Relaxed structures: Sr4Pd5Zn3

One point defect at a time was put into Sr4Pd5Zn3: Zn vacancy (site 1 of 2); Ar interstitial. The perfect cell has 36 atoms. Its lattice was held, and the atoms relaxed.

A neutral Zn vacancy (site 1 of 2) in Sr4Pd5Zn3 (P-6m2), 36-atom cell, relaxed in r2SCAN:
{"group": "P-62m", "cell": {"a": 7.646, "c": 16.926}, "sites": [["Pd", "1a", 0, 0, 0], ["Pd", "2c", "1/3", "2/3", 0], ["Pd", "2e", 0, 0, 0.252], ["Pd", "3f", 0, 0.3333, 0], ["Pd", "3g", 0, 0.347, 0.5], ["Pd", "4h", "1/3", "2/3", 0.2546], ["Sr", "6i", 0, 0.6663, 0.1219], ["Sr", "6i", 0, 0.6738, 0.3781], ["Zn", "2d", "1/3", "2/3", 0.5], ["Zn", "6i", 0, 0.3347, 0.2523]]}

A neutral Zn vacancy (site 1 of 2) in Sr4Pd5Zn3 (P-6m2), 36-atom cell, relaxed in PBEsol:
{"group": "P-62m", "cell": {"a": 7.597, "c": 16.582}, "sites": [["Pd", "1a", 0, 0, 0], ["Pd", "2c", "1/3", "2/3", 0], ["Pd", "2e", 0, 0, 0.2516], ["Pd", "3f", 0, 0.6666, 0], ["Pd", "3g", 0, 0.6557, 0.5], ["Pd", "4h", "1/3", "2/3", 0.2555], ["Sr", "6i", 0, 0.3257, 0.3785], ["Sr", "6i", 0, 0.3337, 0.1226], ["Zn", "2d", "1/3", "2/3", 0.5], ["Zn", "6i", 0, 0.6653, 0.2529]]}

A neutral Ar interstitial in Sr4Pd5Zn3 (P-6m2), 36-atom cell, relaxed in r2SCAN:
37
Lattice="6.6214 -3.8228 0 0 -7.6457 0 0 0 -16.9264" pbc="T T T"
Sr 4.723 -7.824 -14.946
Sr 6.274 -4.001 -14.946
Sr 2.188 -3.433 -14.946
Ar 2.187 -6.36 -14.744
Pd 6.602 -6.36 -12.668
Pd 4.395 -2.538 -12.668
Zn 2.188 -8.799 -12.517
Zn 0.076 -5.141 -12.517
Zn 4.3 -5.141 -12.517
Pd 2.188 -6.36 -11.603
Sr 4.603 -7.754 -10.479
Sr 6.395 -3.932 -10.479
Sr 2.188 -3.572 -10.479
Zn 2.188 -6.36 -8.883
Pd 2.188 -8.892 -8.405
Pd 6.617 -8.917 -8.405
Pd 4.38 -5.095 -8.405
Zn 6.602 -6.36 -8.29
Zn 4.395 -2.537 -8.29
Sr 0.06 -7.589 -6.347
Sr 4.316 -7.589 -6.347
Sr 2.188 -3.903 -6.347
Pd 6.602 -6.36 -4.376
Pd 4.395 -2.537 -4.376
Zn 2.188 -8.88 -4.284
Zn 0.006 -5.101 -4.284
Zn 4.37 -5.101 -4.284
Pd 2.188 -6.36 -3.951
Sr 4.557 -7.728 -2.15
Sr 6.441 -3.905 -2.15
Sr 2.188 -3.625 -2.15
Pd 2.188 -6.36 -0.899
Pd 2.188 -8.835 -0.16
Pd 0.045 -5.123 -0.16
Pd 4.331 -5.123 -0.16
Pd 6.602 -6.36 -0.039
Pd 4.395 -2.538 -0.039

A neutral Ar interstitial in Sr4Pd5Zn3 (P-6m2), 36-atom cell, relaxed in PBEsol:
37
Lattice="6.5788 -3.7983 0 0 -7.5965 0 0 0 -16.5819" pbc="T T T"
Sr 4.689 -7.771 -14.63
Sr 6.238 -3.973 -14.63
Sr 2.174 -3.415 -14.63
Ar 2.173 -6.319 -14.458
Pd 6.56 -6.319 -12.406
Pd 4.367 -2.521 -12.406
Zn 2.174 -8.733 -12.258
Zn 0.083 -5.112 -12.258
Zn 4.264 -5.112 -12.258
Pd 2.174 -6.319 -11.355
Sr 4.578 -7.707 -10.258
Sr 6.348 -3.909 -10.258
Sr 2.174 -3.543 -10.258
Zn 2.174 -6.319 -8.697
Pd 6.577 -8.862 -8.229
Pd 2.174 -8.831 -8.229
Pd 4.349 -5.063 -8.229
Zn 6.56 -6.319 -8.095
Zn 4.367 -2.521 -8.095
Sr 0.066 -7.536 -6.217
Sr 4.281 -7.536 -6.217
Sr 2.174 -3.886 -6.217
Pd 6.56 -6.319 -4.316
Pd 4.367 -2.521 -4.316
Zn 2.174 -8.82 -4.204
Zn 0.008 -5.069 -4.204
Zn 4.339 -5.069 -4.204
Pd 2.174 -6.319 -3.845
Sr 4.541 -7.686 -2.117
Sr 6.386 -3.888 -2.117
Sr 2.174 -3.586 -2.117
Pd 2.174 -6.319 -0.917
Pd 2.174 -8.773 -0.164
Pd 0.049 -5.093 -0.164
Pd 4.299 -5.093 -0.164
Pd 6.56 -6.319 -0.04
Pd 4.367 -2.521 -0.04
